Relaxed point defects in Mg6VO8 (Fm-3m)

Each is one defect in a periodic cell, named by the atoms that it adds and removes. Nearby atoms may have rearranged, and its site needn't be the most stable one. Unless it was free, the lattice is the bulk crystal's, which may come from another functional.

One V vacancy (Mg36O48V5, net moment 1 μB), relaxed in r2SCAN+U:
89
Lattice="-4.1989 8.3889 4.2131 -12.5878 12.5878 0 -4.19 -4.19 8.4262" pbc="T T T"
Mg -1.987 1.987 0
V -4.203 4.203 0
Mg -6.294 6.294 0
V -8.385 8.385 0
Mg -10.601 10.601 0
O -4.183 4.167 1.879
O -8.421 8.405 1.879
O -2.114 2.109 2.13
Mg -6.285 4.219 2.143
Mg -2.099 4.194 2.107
Mg -8.369 6.303 2.143
O -6.306 6.282 2.08
O -10.479 10.473 2.13
Mg -8.393 10.488 2.107
Mg -4.201 6.407 2.229
Mg -6.181 8.387 2.229
O -12.588 12.587 2.244
Mg -2.095 -2.095 4.213
V -4.154 -0.036 4.213
O -4.192 1.901 4.202
Mg -6.285 2.095 4.213
V -8.389 4.199 4.213
O -6.469 4.168 4.21
O -8.42 6.119 4.21
O -4.197 6.175 4.209
Mg -10.492 6.302 4.213
Mg -6.19 6.398 4.201
V -12.624 8.434 4.213
O -10.686 8.396 4.202
O -6.413 8.391 4.209
O -12.585 10.262 4.247
Mg -10.503 10.514 4.193
O -8.417 10.703 4.202
O -14.913 12.59 4.247
O -10.269 12.593 4.244
Mg -14.661 14.673 4.193
O -12.583 14.907 4.244
O -14.473 16.758 4.202
O -4.204 0.029 6.09
O -12.558 8.383 6.09
O -8.386 4.202 6.177
Mg -6.166 8.39 6.173
Mg -16.786 19.009 6.173
Mg -6.27 -0.018 6.345
O -6.279 2.097 6.33
Mg -4.194 2.099 6.32
Mg -6.291 4.219 6.263
Mg -12.606 6.318 6.345
O -10.49 6.308 6.33
Mg -8.369 6.296 6.263
Mg -10.488 8.393 6.32
O -14.672 10.503 6.284
O -10.486 10.478 6.309
Mg -8.371 10.469 6.294
O -14.697 14.689 6.309
Mg -14.707 16.805 6.294
O -6.304 6.283 6.355
Mg -12.608 10.49 6.376
Mg -14.685 12.568 6.376
Mg -4.191 -2.223 6.466
Mg -14.811 8.397 6.466
O -8.418 8.403 6.549
O -12.591 12.585 6.462
O -16.772 16.757 6.549
O -6.504 0.028 8.438
O -8.394 1.88 8.396
Mg -6.315 2.114 8.446
O -10.708 4.194 8.396
O -6.063 4.196 8.392
O -12.559 6.084 8.438
Mg -10.474 6.272 8.446
O -8.391 6.525 8.392
O -14.564 8.396 8.43
O -10.29 8.391 8.437
Mg -14.787 10.389 8.438
O -16.78 10.612 8.43
O -12.557 10.668 8.429
O -14.508 12.619 8.429
O -16.785 14.885 8.437
O -8.388 4.199 10.396
Mg -14.796 8.4 10.411
Mg -16.776 10.38 10.411
O -10.498 6.313 10.51
Mg -12.608 10.484 10.496
Mg -14.692 12.568 10.496
O -18.862 14.678 10.51
O -14.671 10.505 10.559
O -12.556 8.382 10.76
O -16.793 12.62 10.76
